Relaxed structures from a DFT study of the MnP-type PtSi(010) / 3 O atoms per nm² / MnP-type PtSi(010) junction

They can include metastable forms and reference structures, such as a clean host or a free molecule. Learned potentials proposed many of the starting structures, and made any amorphous part.

The stack (O2Pt58Si58), relaxed in r2SCAN under constraints:
118
Lattice="8.1829 0 0 0.4734 8.1692 0 0 0 39" pbc="T T F"
Pt 1.628 0.217 6.5
Pt 7.396 1.799 6.5
Si 4.985 1.96 6.5
Si 1.607 2.633 6.5
Pt 5.956 4.301 6.5
Pt 3.541 5.884 6.5
Si 1.13 6.044 6.5
Si 5.935 6.717 6.5
Si 0 0 8.305
Pt 5.772 0.16 8.305
Pt 3.357 1.743 8.305
Si 7.706 3.412 8.305
Si 4.328 4.084 8.305
Pt 1.917 4.245 8.305
Pt 7.685 5.827 8.305
Si 3.852 7.496 8.305
Pt 1.628 0.217 10.11
Pt 7.396 1.799 10.11
Si 4.985 1.96 10.11
Si 1.607 2.633 10.11
Pt 5.956 4.301 10.11
Pt 3.541 5.884 10.11
Si 1.13 6.044 10.11
Si 5.935 6.717 10.11
Si 8.161 0.004 11.903
Pt 3.348 1.756 11.864
Si 7.682 3.394 11.942
Si 4.299 4.094 11.882
Pt 1.893 4.242 11.936
Pt 7.693 5.841 11.895
Si 3.858 7.493 11.914
Pt 5.759 0.157 11.977
Pt 1.642 0.21 13.642
Pt 5.935 4.287 13.631
Si 5.016 1.976 13.652
Si 1.597 2.605 13.707
Pt 3.558 5.917 13.739
Si 1.145 6.078 13.718
Pt 7.403 1.763 13.802
Si 5.921 6.749 13.807
Pt 7.635 5.888 15.348
Pt 3.402 1.774 15.361
Pt 1.881 4.257 15.385
Si 7.726 3.511 15.476
Si 4.313 4.161 15.52
Si 3.871 7.522 15.58
Si 0.519 8.106 15.575
Pt 5.757 0.101 15.79
Pt 1.692 0.296 17.238
Pt 7.463 1.867 17.162
Si 5.045 1.999 17.197
Si 1.584 2.717 17.223
Pt 3.356 5.923 17.248
Pt 6.009 4.407 17.269
Si 6.632 6.692 17.612
O 7.942 6.887 18.569
Si 1.35 6.64 18.798
Pt 3.425 1.824 18.902
Si 7.734 3.545 18.933
Si 4.261 4.137 18.881
Si 3.927 7.588 18.864
Pt 1.839 4.294 19.003
O 5.659 7.268 19.007
Pt 1.617 0.169 20.453
Si 5 1.969 20.65
Pt 6 4.268 20.577
Si 5.821 6.617 20.648
Pt 7.426 1.794 20.707
Si 1.537 2.617 20.653
Pt 3.493 5.916 20.694
Si 8.626 8.032 22.158
Pt 5.682 0.17 22.259
Si 4.231 4.092 22.341
Pt 3.254 1.765 22.412
Si 7.666 3.484 22.38
Pt 7.535 5.877 22.407
Si 3.722 7.554 22.358
Pt 1.806 4.266 22.454
Pt 1.505 0.207 24.127
Pt 7.319 1.798 24.117
Si 1.028 6.062 24.095
Si 5.86 6.721 24.113
Si 4.912 1.953 24.163
Si 1.504 2.618 24.153
Pt 5.835 4.276 24.189
Pt 3.46 5.925 24.153
Pt 5.669 0.167 25.926
Pt 3.239 1.748 25.948
Si 7.596 3.403 25.931
Pt 1.801 4.249 25.938
Pt 7.59 5.835 25.931
Si 3.758 7.5 25.95
Si 8.549 8.168 25.933
Si 4.207 4.09 25.961
Pt 1.528 0.214 27.741
Pt 7.296 1.797 27.741
Si 4.886 1.958 27.741
Si 1.507 2.63 27.741
Pt 5.856 4.299 27.741
Pt 3.442 5.881 27.741
Si 1.031 6.042 27.741
Si 5.836 6.715 27.741
Pt 5.673 0.158 29.547
Pt 3.258 1.741 29.547
Si 7.607 3.409 29.547
Si 4.229 4.082 29.547
Pt 1.818 4.243 29.547
Pt 7.586 5.825 29.547
Si 3.752 7.494 29.547
Si 8.557 8.167 29.547
Pt 1.528 0.214 31.352
Pt 7.296 1.797 31.352
Si 4.886 1.958 31.352
Si 1.507 2.63 31.352
Pt 5.856 4.299 31.352
Pt 3.442 5.881 31.352
Si 1.031 6.042 31.352
Si 5.836 6.715 31.352

The stack (O2Pt58Si58), relaxed in r2SCAN under constraints:
118
Lattice="8.1829 0 0 0.4734 8.1692 0 0 0 39" pbc="T T F"
Pt 1.628 0.217 6.5
Pt 7.396 1.799 6.5
Si 4.985 1.96 6.5
Si 1.607 2.633 6.5
Pt 5.956 4.301 6.5
Pt 3.541 5.884 6.5
Si 1.13 6.044 6.5
Si 5.935 6.717 6.5
Si 0 0 8.305
Pt 5.772 0.16 8.305
Pt 3.357 1.743 8.305
Si 7.706 3.412 8.305
Si 4.328 4.084 8.305
Pt 1.917 4.245 8.305
Pt 7.685 5.827 8.305
Si 3.852 7.496 8.305
Pt 1.628 0.217 10.11
Pt 7.396 1.799 10.11
Si 4.985 1.96 10.11
Si 1.607 2.633 10.11
Pt 5.956 4.301 10.11
Pt 3.541 5.884 10.11
Si 1.13 6.044 10.11
Si 5.935 6.717 10.11
Pt 5.762 0.16 11.879
Pt 3.362 1.766 11.923
Si 7.701 3.425 11.905
Si 4.332 4.107 11.929
Pt 1.899 4.237 11.901
Si 3.84 7.519 11.894
Si 0.478 8.163 11.918
Pt 7.693 5.84 11.956
Pt 3.553 5.893 13.649
Pt 1.607 0.201 13.733
Pt 7.405 1.779 13.65
Si 5.011 1.964 13.699
Si 1.583 2.633 13.738
Pt 5.995 4.282 13.749
Si 5.91 6.675 13.663
Si 1.112 6.063 13.788
Pt 5.729 0.1 15.36
Pt 3.343 1.805 15.371
Pt 1.852 4.323 15.393
Si 7.781 3.387 15.531
Si 4.241 4.086 15.472
Si 3.778 7.527 15.554
Si 8.647 8.149 15.595
Pt 7.727 5.844 15.684
Pt 7.238 1.758 17.141
Pt 1.62 0.47 17.209
Si 4.864 1.978 17.214
Si 5.929 6.697 17.248
Pt 5.905 4.289 17.261
Pt 3.484 5.821 17.297
Si 1.163 5.429 17.664
O 0.842 4.07 18.57
Si 7.549 3.426 18.835
O 0.543 6.473 18.762
Si 3.745 7.593 18.903
Si 8.652 8.111 18.876
Pt 5.731 0.13 18.964
Si 4.129 4.106 18.966
Pt 3.386 1.845 19.08
Pt 7.507 1.822 20.644
Si 1.755 2.682 20.618
Pt 6.034 4.263 20.638
Pt 3.599 5.923 20.598
Si 5.988 6.645 20.613
Pt 1.654 0.276 20.711
Si 5.053 1.961 20.76
Pt 5.803 0.138 22.418
Si 7.798 3.482 22.367
Si 4.33 4.077 22.417
Pt 1.926 4.293 22.381
Si 3.823 7.488 22.375
Si 0.534 8.037 22.385
Pt 7.635 5.864 22.472
Pt 3.407 1.71 22.59
Pt 7.47 1.791 24.14
Si 1.641 2.629 24.149
Pt 3.582 5.869 24.174
Si 1.161 6.02 24.157
Si 5.967 6.669 24.192
Pt 1.641 0.186 24.294
Si 5.063 1.938 24.265
Pt 5.976 4.24 24.279
Pt 5.799 0.139 25.977
Pt 3.383 1.729 26.042
Si 7.737 3.376 25.988
Si 4.338 4.061 26.036
Pt 1.934 4.218 25.979
Pt 7.722 5.808 26.001
Si 3.879 7.463 25.998
Si 0.486 8.138 26.031
Pt 1.662 0.189 27.808
Pt 7.43 1.771 27.808
Si 5.019 1.932 27.808
Si 1.641 2.605 27.808
Pt 5.99 4.273 27.808
Pt 3.575 5.856 27.808
Si 1.164 6.016 27.808
Si 5.969 6.689 27.808
Pt 5.806 0.133 29.613
Pt 3.391 1.715 29.613
Si 7.74 3.384 29.613
Si 4.362 4.057 29.613
Pt 1.951 4.217 29.613
Pt 7.719 5.8 29.613
Si 3.886 7.468 29.613
Si 0.507 8.141 29.613
Pt 1.662 0.189 31.418
Pt 7.43 1.771 31.418
Si 5.019 1.932 31.418
Si 1.641 2.605 31.418
Pt 5.99 4.273 31.418
Pt 3.575 5.856 31.418
Si 1.164 6.016 31.418
Si 5.969 6.689 31.418

The stack (O2Pt58Si58), relaxed in r2SCAN under constraints:
118
Lattice="8.1829 0 0 0.4734 8.1692 0 0 0 39" pbc="T T F"
Pt 1.628 0.217 6.5
Pt 7.396 1.799 6.5
Si 4.985 1.96 6.5
Si 1.607 2.633 6.5
Pt 5.956 4.301 6.5
Pt 3.541 5.884 6.5
Si 1.13 6.044 6.5
Si 5.935 6.717 6.5
Si 0 0 8.305
Pt 5.772 0.16 8.305
Pt 3.357 1.743 8.305
Si 7.706 3.412 8.305
Si 4.328 4.084 8.305
Pt 1.917 4.245 8.305
Pt 7.685 5.827 8.305
Si 3.852 7.496 8.305
Pt 1.628 0.217 10.11
Pt 7.396 1.799 10.11
Si 4.985 1.96 10.11
Si 1.607 2.633 10.11
Pt 5.956 4.301 10.11
Pt 3.541 5.884 10.11
Si 1.13 6.044 10.11
Si 5.935 6.717 10.11
Si 8.164 0.003 11.898
Pt 3.356 1.761 11.873
Si 7.678 3.405 11.94
Si 4.31 4.098 11.894
Pt 1.895 4.241 11.93
Pt 7.695 5.843 11.894
Si 3.856 7.498 11.916
Pt 5.758 0.152 11.974
Pt 1.641 0.215 13.63
Pt 5.939 4.286 13.647
Si 5.029 1.979 13.657
Si 1.587 2.616 13.714
Pt 3.556 5.916 13.737
Si 1.141 6.072 13.72
Pt 7.401 1.75 13.783
Si 5.919 6.748 13.817
Pt 3.412 1.784 15.337
Pt 7.629 5.883 15.346
Pt 1.856 4.27 15.391
Si 7.711 3.461 15.525
Si 4.284 4.147 15.522
Si 0.472 8.101 15.51
Si 3.871 7.521 15.59
Pt 5.76 0.107 15.82
Pt 1.644 0.397 17.104
Si 1.583 2.779 17.245
Pt 6.008 4.399 17.235
Pt 3.348 5.937 17.228
Si 5.008 1.983 17.254
Pt 7.403 1.893 17.417
Si 6.548 6.684 17.657
O 7.898 6.888 18.612
Si 0.058 0.105 18.878
Pt 3.39 1.768 18.937
Si 4.255 4.181 18.904
Si 3.74 7.536 18.895
Si 7.689 3.815 18.981
Pt 1.836 4.257 19.023
O 5.55 7.233 19.029
Pt 7.355 1.811 20.498
Pt 1.566 0.312 20.714
Si 4.955 1.952 20.664
Si 1.534 2.699 20.692
Pt 5.935 4.28 20.723
Pt 3.394 5.962 20.704
Si 5.723 6.625 20.667
Pt 5.676 0.171 22.264
Si 8.563 8.072 22.33
Si 7.648 3.439 22.379
Si 4.187 4.091 22.437
Si 3.716 7.546 22.406
Pt 3.262 1.776 22.539
Pt 1.773 4.279 22.504
Pt 7.524 5.877 22.496
Pt 7.308 1.774 24.155
Si 4.918 1.957 24.237
Si 1.484 2.63 24.214
Pt 3.45 5.924 24.198
Si 1.018 6.057 24.168
Si 5.853 6.722 24.163
Pt 1.502 0.212 24.254
Pt 5.834 4.274 24.271
Pt 5.658 0.163 25.983
Pt 3.244 1.755 26.024
Si 7.584 3.401 25.988
Si 4.207 4.092 26.029
Pt 1.796 4.247 26.005
Pt 7.586 5.834 26.008
Si 3.747 7.501 26.012
Si 8.535 8.165 26.023
Pt 1.523 0.215 27.812
Pt 7.291 1.797 27.812
Si 4.88 1.958 27.812
Si 1.502 2.63 27.812
Pt 5.851 4.299 27.812
Pt 3.436 5.881 27.812
Si 1.025 6.042 27.812
Si 5.83 6.715 27.812
Pt 5.667 0.158 29.617
Pt 3.252 1.741 29.617
Si 7.601 3.409 29.617
Si 4.223 4.082 29.617
Pt 1.812 4.243 29.617
Pt 7.58 5.825 29.617
Si 3.747 7.494 29.617
Si 8.551 8.167 29.617
Pt 1.523 0.215 31.422
Pt 7.291 1.797 31.422
Si 4.88 1.958 31.422
Si 1.502 2.63 31.422
Pt 5.851 4.299 31.422
Pt 3.436 5.881 31.422
Si 1.025 6.042 31.422
Si 5.83 6.715 31.422

The stack (O2Pt58Si58), relaxed in r2SCAN under constraints:
118
Lattice="8.1829 0 0 0.4734 8.1692 0 0 0 39" pbc="T T F"
Pt 1.628 0.217 6.5
Pt 7.396 1.799 6.5
Si 4.985 1.96 6.5
Si 1.607 2.633 6.5
Pt 5.956 4.301 6.5
Pt 3.541 5.884 6.5
Si 1.13 6.044 6.5
Si 5.935 6.717 6.5
Si 0 0 8.305
Pt 5.772 0.16 8.305
Pt 3.357 1.743 8.305
Si 7.706 3.412 8.305
Si 4.328 4.084 8.305
Pt 1.917 4.245 8.305
Pt 7.685 5.827 8.305
Si 3.852 7.496 8.305
Pt 1.628 0.217 10.11
Pt 7.396 1.799 10.11
Si 4.985 1.96 10.11
Si 1.607 2.633 10.11
Pt 5.956 4.301 10.11
Pt 3.541 5.884 10.11
Si 1.13 6.044 10.11
Si 5.935 6.717 10.11
Si 8.17 0 11.902
Pt 5.764 0.161 11.933
Pt 3.351 1.752 11.89
Si 7.693 3.405 11.93
Si 4.306 4.094 11.889
Pt 1.899 4.246 11.919
Pt 7.693 5.84 11.918
Si 3.849 7.493 11.919
Pt 5.947 4.279 13.643
Pt 1.615 0.208 13.666
Si 5.027 1.972 13.666
Si 1.597 2.627 13.71
Pt 3.552 5.909 13.74
Si 5.943 6.714 13.739
Pt 7.419 1.78 13.759
Si 1.117 6.059 13.766
Pt 3.39 1.778 15.363
Pt 1.872 4.277 15.421
Si 7.74 3.472 15.522
Si 4.3 4.097 15.501
Pt 7.609 5.885 15.456
Si 3.818 7.526 15.542
Pt 5.761 0.155 15.581
Si 0.492 8.075 15.594
Pt 1.704 0.339 17.189
Si 5.022 1.934 17.245
Si 1.622 2.713 17.235
Pt 3.466 5.928 17.237
Si 5.859 6.605 17.242
Pt 7.426 1.785 17.319
Pt 6.022 4.259 17.263
O 5.708 7.32 18.713
Si 0.1 0.193 18.977
Pt 3.461 1.756 19
Si 7.73 3.64 18.977
Si 4.305 4.133 18.992
Si 4.057 7.535 18.987
Pt 1.885 4.193 19.058
O 8.267 6.817 19.152
Si 0.925 5.999 20.341
Pt 7.476 1.792 20.647
Si 5.109 1.934 20.666
Pt 5.956 4.295 20.672
Pt 3.447 5.917 20.65
Pt 1.73 0.272 20.818
Si 1.673 2.642 20.804
Si 4.042 7.464 22.348
Si 7.789 3.456 22.433
Si 4.394 4.183 22.434
Pt 7.745 5.859 22.367
Si 0.481 8.113 22.401
Pt 5.818 0.23 22.474
Pt 3.496 1.791 22.518
Pt 2.004 4.24 22.62
Pt 1.725 0.193 24.195
Si 5.142 1.978 24.236
Pt 6.075 4.32 24.212
Si 1.211 6.07 24.154
Si 6.04 6.731 24.165
Pt 7.544 1.807 24.28
Si 1.709 2.608 24.291
Pt 3.648 5.915 24.261
Si 0.123 0.009 26.015
Pt 5.879 0.162 26.017
Pt 3.477 1.761 26.008
Si 7.817 3.446 26.045
Si 4.449 4.109 26.019
Pt 7.807 5.859 25.998
Si 3.962 7.52 26.03
Pt 2.025 4.264 26.062
Pt 1.745 0.228 27.826
Pt 7.513 1.811 27.826
Si 5.103 1.971 27.826
Si 1.724 2.644 27.826
Pt 6.073 4.313 27.826
Pt 3.659 5.895 27.826
Si 1.248 6.056 27.826
Si 6.052 6.729 27.826
Si 0.117 0.011 29.631
Pt 5.89 0.172 29.631
Pt 3.475 1.755 29.631
Si 7.824 3.423 29.631
Si 4.445 4.096 29.631
Pt 2.035 4.257 29.631
Pt 7.803 5.839 29.631
Si 3.969 7.508 29.631
Pt 1.745 0.228 31.437
Pt 7.513 1.811 31.437
Si 5.103 1.971 31.437
Si 1.724 2.644 31.437
Pt 6.073 4.313 31.437
Pt 3.659 5.895 31.437
Si 1.248 6.056 31.437
Si 6.052 6.729 31.437

The stack (O2Pt58Si58), relaxed in r2SCAN under constraints:
118
Lattice="8.1829 0 0 0.4734 8.1692 0 0 0 39" pbc="T T F"
Pt 1.628 0.217 6.5
Pt 7.396 1.799 6.5
Si 4.985 1.96 6.5
Si 1.607 2.633 6.5
Pt 5.956 4.301 6.5
Pt 3.541 5.884 6.5
Si 1.13 6.044 6.5
Si 5.935 6.717 6.5
Si 0 0 8.305
Pt 5.772 0.16 8.305
Pt 3.357 1.743 8.305
Si 7.706 3.412 8.305
Si 4.328 4.084 8.305
Pt 1.917 4.245 8.305
Pt 7.685 5.827 8.305
Si 3.852 7.496 8.305
Pt 1.628 0.217 10.11
Pt 7.396 1.799 10.11
Si 4.985 1.96 10.11
Si 1.607 2.633 10.11
Pt 5.956 4.301 10.11
Pt 3.541 5.884 10.11
Si 1.13 6.044 10.11
Si 5.935 6.717 10.11
Pt 5.763 0.166 11.936
Pt 3.357 1.758 11.887
Si 7.697 3.405 11.938
Si 4.309 4.091 11.892
Pt 1.906 4.247 11.932
Pt 7.682 5.834 11.904
Si 3.842 7.488 11.927
Si 8.631 8.166 11.88
Pt 1.609 0.204 13.603
Si 5.032 1.968 13.668
Pt 5.937 4.264 13.652
Si 1.131 6.058 13.733
Si 5.924 6.706 13.732
Pt 7.435 1.806 13.786
Si 1.602 2.654 13.756
Pt 3.54 5.896 13.767
Pt 3.357 1.717 15.33
Pt 7.61 5.916 15.381
Pt 5.735 0.178 15.514
Si 4.261 4.097 15.519
Pt 1.859 4.3 15.535
Si 8.643 8.101 15.505
Si 7.744 3.497 15.566
Si 3.806 7.474 15.597
Pt 1.599 0.26 17.172
Si 1.8 2.593 17.212
Pt 6.03 4.289 17.155
Pt 7.433 1.839 17.313
Si 4.935 2.081 17.271
Pt 3.5 5.881 17.341
Si 5.894 6.66 17.282
Pt 5.71 0.14 18.969
Pt 3.291 1.808 18.994
Si 7.343 3.644 19.025
Si 1.818 5.414 19.019
O 0.496 6.377 18.959
Si 3.788 7.593 19
Si 8.597 8.034 18.964
O 0.849 3.999 19.3
Si 1.58 2.792 20.498
Pt 1.555 0.362 20.746
Pt 7.339 1.827 20.696
Si 4.889 2.095 20.721
Pt 3.474 5.933 20.68
Si 5.882 6.684 20.686
Pt 5.957 4.31 20.833
Si 7.688 3.499 22.417
Pt 1.816 4.277 22.408
Si 3.746 7.526 22.402
Si 8.607 8.108 22.409
Pt 5.692 0.19 22.472
Si 4.201 4.114 22.456
Pt 3.319 1.763 22.633
Pt 7.579 5.923 22.559
Pt 7.379 1.816 24.211
Si 1.546 2.662 24.2
Pt 3.479 5.898 24.209
Si 1.079 6.068 24.215
Si 5.874 6.708 24.227
Pt 1.557 0.223 24.304
Si 4.972 1.979 24.295
Pt 5.895 4.278 24.303
Pt 5.711 0.168 26.023
Si 7.647 3.421 26.032
Pt 1.852 4.253 26.024
Si 3.783 7.502 26.034
Si 8.118 0.01 26.06
Pt 3.304 1.762 26.073
Si 4.258 4.1 26.064
Pt 7.637 5.848 26.053
Pt 1.575 0.226 27.848
Pt 7.344 1.808 27.848
Si 4.933 1.969 27.848
Si 1.554 2.642 27.848
Pt 5.904 4.31 27.848
Pt 3.489 5.893 27.848
Si 1.078 6.054 27.848
Si 5.883 6.726 27.848
Si 8.131 0.009 29.653
Pt 5.72 0.17 29.653
Pt 3.305 1.752 29.653
Si 7.654 3.421 29.653
Si 4.276 4.094 29.653
Pt 1.865 4.254 29.653
Pt 7.633 5.837 29.653
Si 3.799 7.505 29.653
Pt 1.575 0.226 31.458
Pt 7.344 1.808 31.458
Si 4.933 1.969 31.458
Si 1.554 2.642 31.458
Pt 5.904 4.31 31.458
Pt 3.489 5.893 31.458
Si 1.078 6.054 31.458
Si 5.883 6.726 31.458

The stack (O2Pt58Si58), relaxed in r2SCAN under constraints:
118
Lattice="8.1829 0 0 0.4734 8.1692 0 0 0 39" pbc="T T F"
Pt 1.628 0.217 6.5
Pt 7.396 1.799 6.5
Si 4.985 1.96 6.5
Si 1.607 2.633 6.5
Pt 5.956 4.301 6.5
Pt 3.541 5.884 6.5
Si 1.13 6.044 6.5
Si 5.935 6.717 6.5
Si 0 0 8.305
Pt 5.772 0.16 8.305
Pt 3.357 1.743 8.305
Si 7.706 3.412 8.305
Si 4.328 4.084 8.305
Pt 1.917 4.245 8.305
Pt 7.685 5.827 8.305
Si 3.852 7.496 8.305
Pt 1.628 0.217 10.11
Pt 7.396 1.799 10.11
Si 4.985 1.96 10.11
Si 1.607 2.633 10.11
Pt 5.956 4.301 10.11
Pt 3.541 5.884 10.11
Si 1.13 6.044 10.11
Si 5.935 6.717 10.11
Si 8.164 0.004 11.905
Pt 3.35 1.752 11.857
Si 7.682 3.394 11.946
Si 4.29 4.091 11.872
Pt 1.891 4.236 11.937
Pt 7.693 5.846 11.879
Si 3.853 7.488 11.929
Pt 5.76 0.158 11.982
Pt 1.647 0.204 13.639
Si 5.018 1.981 13.645
Pt 5.933 4.285 13.59
Si 1.597 2.6 13.715
Si 1.149 6.074 13.708
Pt 7.405 1.759 13.812
Pt 3.557 5.903 13.765
Si 5.906 6.745 13.8
Pt 7.623 5.875 15.301
Pt 3.435 1.791 15.36
Pt 1.849 4.234 15.39
Si 7.686 3.506 15.498
Si 4.311 4.142 15.502
Si 0.506 8.099 15.556
Si 3.901 7.477 15.664
Pt 5.743 0.063 15.787
Pt 1.76 0.3 17.116
Pt 7.439 1.827 17.154
Si 1.556 2.691 17.225
Pt 3.335 5.8 17.245
Si 5.017 1.895 17.259
Pt 5.99 4.372 17.265
Si 6.534 6.683 17.669
O 8.019 6.835 18.326
Si 1.447 6.751 18.472
Si 4.199 4.11 18.844
Pt 3.348 1.87 18.901
Si 7.679 3.482 18.914
O 5.717 7.19 19.033
Pt 1.744 4.305 19.052
Pt 2.082 8.134 20.482
Si 4.965 1.82 20.574
Si 1.531 2.44 20.643
Pt 5.957 4.173 20.554
Si 5.744 6.59 20.553
Pt 7.382 1.739 20.713
Si 1.195 5.872 20.802
Pt 3.572 5.615 20.883
Si 8.584 8.082 22.235
Pt 5.671 0.061 22.285
Pt 7.571 5.758 22.316
Pt 3.275 1.618 22.377
Si 7.624 3.339 22.439
Si 4.28 3.891 22.395
Si 3.743 7.404 22.395
Pt 1.826 4.086 22.578
Pt 1.509 0.068 24.123
Si 5.84 6.622 24.149
Pt 7.296 1.669 24.219
Si 4.896 1.837 24.192
Pt 5.872 4.198 24.176
Si 1.011 5.931 24.168
Si 1.493 2.459 24.263
Pt 3.46 5.793 24.282
Pt 5.666 0.04 25.984
Pt 3.248 1.628 25.98
Si 7.595 3.294 26.007
Si 4.229 3.978 25.989
Pt 1.801 4.125 26.023
Pt 7.586 5.715 25.987
Si 3.76 7.393 26.028
Si 8.559 8.043 25.978
Pt 1.528 0.091 27.8
Pt 7.296 1.673 27.8
Si 4.886 1.834 27.8
Si 1.507 2.507 27.8
Pt 5.856 4.175 27.8
Pt 3.442 5.758 27.8
Si 1.031 5.918 27.8
Si 5.836 6.591 27.8
Pt 5.673 0.035 29.605
Pt 3.258 1.617 29.605
Si 7.607 3.286 29.605
Si 4.229 3.958 29.605
Pt 1.818 4.119 29.605
Pt 7.586 5.701 29.605
Si 3.752 7.37 29.605
Si 8.557 8.043 29.605
Pt 1.528 0.091 31.41
Pt 7.296 1.673 31.41
Si 4.886 1.834 31.41
Si 1.507 2.507 31.41
Pt 5.856 4.175 31.41
Pt 3.442 5.758 31.41
Si 1.031 5.918 31.41
Si 5.836 6.591 31.41

The stack (O2Pt58Si58), relaxed in r2SCAN under constraints:
118
Lattice="8.1829 0 0 0.4734 8.1692 0 0 0 39" pbc="T T F"
Pt 1.628 0.217 6.5
Pt 7.396 1.799 6.5
Si 4.985 1.96 6.5
Si 1.607 2.633 6.5
Pt 5.956 4.301 6.5
Pt 3.541 5.884 6.5
Si 1.13 6.044 6.5
Si 5.935 6.717 6.5
Si 0 0 8.305
Pt 5.772 0.16 8.305
Pt 3.357 1.743 8.305
Si 7.706 3.412 8.305
Si 4.328 4.084 8.305
Pt 1.917 4.245 8.305
Pt 7.685 5.827 8.305
Si 3.852 7.496 8.305
Pt 1.628 0.217 10.11
Pt 7.396 1.799 10.11
Si 4.985 1.96 10.11
Si 1.607 2.633 10.11
Pt 5.956 4.301 10.11
Pt 3.541 5.884 10.11
Si 1.13 6.044 10.11
Si 5.935 6.717 10.11
Si 0 0.016 11.911
Pt 5.762 0.151 11.937
Pt 3.363 1.753 11.89
Si 7.712 3.426 11.896
Si 4.313 4.088 11.901
Pt 1.907 4.246 11.944
Pt 7.685 5.847 11.901
Si 3.838 7.492 11.927
Pt 1.634 0.209 13.692
Pt 7.439 1.826 13.686
Si 5.032 1.958 13.662
Pt 5.943 4.299 13.672
Si 1.148 6.062 13.676
Si 1.602 2.663 13.792
Pt 3.517 5.865 13.757
Si 5.91 6.716 13.763
Pt 3.386 1.774 15.346
Pt 7.679 5.853 15.373
Pt 5.731 0.202 15.456
Si 7.672 3.449 15.545
Si 4.28 4.145 15.513
Si 8.617 8.142 15.489
Si 3.941 7.487 15.572
Pt 1.87 4.23 15.721
Si 1.163 6.124 17.125
Pt 1.658 0.269 17.208
Pt 7.401 1.709 17.221
Si 4.996 1.942 17.197
Pt 5.885 4.249 17.251
Pt 3.517 5.928 17.373
Si 1.536 2.717 17.533
O 0.381 6.281 18.561
Pt 5.736 0.284 19.043
Pt 3.333 1.871 18.965
Si 7.373 3.356 19.006
O 0.892 3.613 18.998
Si 4.134 4.17 18.963
Si 3.942 7.571 18.986
Si 8.538 7.905 18.986
Si 1.583 2.787 20.487
Pt 1.547 0.304 20.629
Pt 5.926 4.341 20.64
Si 5.941 6.73 20.631
Pt 3.523 5.98 20.689
Si 4.946 1.969 20.788
Pt 7.359 1.844 20.915
Si 4.236 4.119 22.419
Pt 1.842 4.3 22.367
Si 3.736 7.525 22.444
Si 8.634 8.06 22.353
Pt 5.678 0.161 22.534
Si 7.718 3.539 22.478
Pt 7.548 5.904 22.477
Pt 3.298 1.751 22.588
Pt 1.542 0.216 24.247
Pt 7.37 1.818 24.241
Si 1.542 2.66 24.171
Pt 3.471 5.875 24.228
Si 1.066 6.043 24.166
Si 5.86 6.677 24.243
Si 4.95 1.96 24.284
Pt 5.883 4.261 24.268
Pt 5.701 0.146 26.025
Si 7.643 3.404 26.043
Pt 1.837 4.232 26.015
Pt 7.631 5.826 26.016
Si 3.774 7.482 26.033
Si 8.585 8.164 26.032
Pt 3.284 1.739 26.05
Si 4.245 4.079 26.052
Pt 1.562 0.202 27.835
Pt 7.33 1.785 27.835
Si 4.92 1.945 27.835
Si 1.541 2.618 27.835
Pt 5.89 4.287 27.835
Pt 3.476 5.869 27.835
Si 1.065 6.03 27.835
Si 5.869 6.703 27.835
Pt 5.707 0.146 29.64
Pt 3.292 1.729 29.64
Si 7.641 3.397 29.64
Si 4.263 4.07 29.64
Pt 1.852 4.231 29.64
Pt 7.62 5.813 29.64
Si 3.786 7.482 29.64
Si 8.591 8.155 29.64
Pt 1.562 0.202 31.445
Pt 7.33 1.785 31.445
Si 4.92 1.945 31.445
Si 1.541 2.618 31.445
Pt 5.89 4.287 31.445
Pt 3.476 5.869 31.445
Si 1.065 6.03 31.445
Si 5.869 6.703 31.445
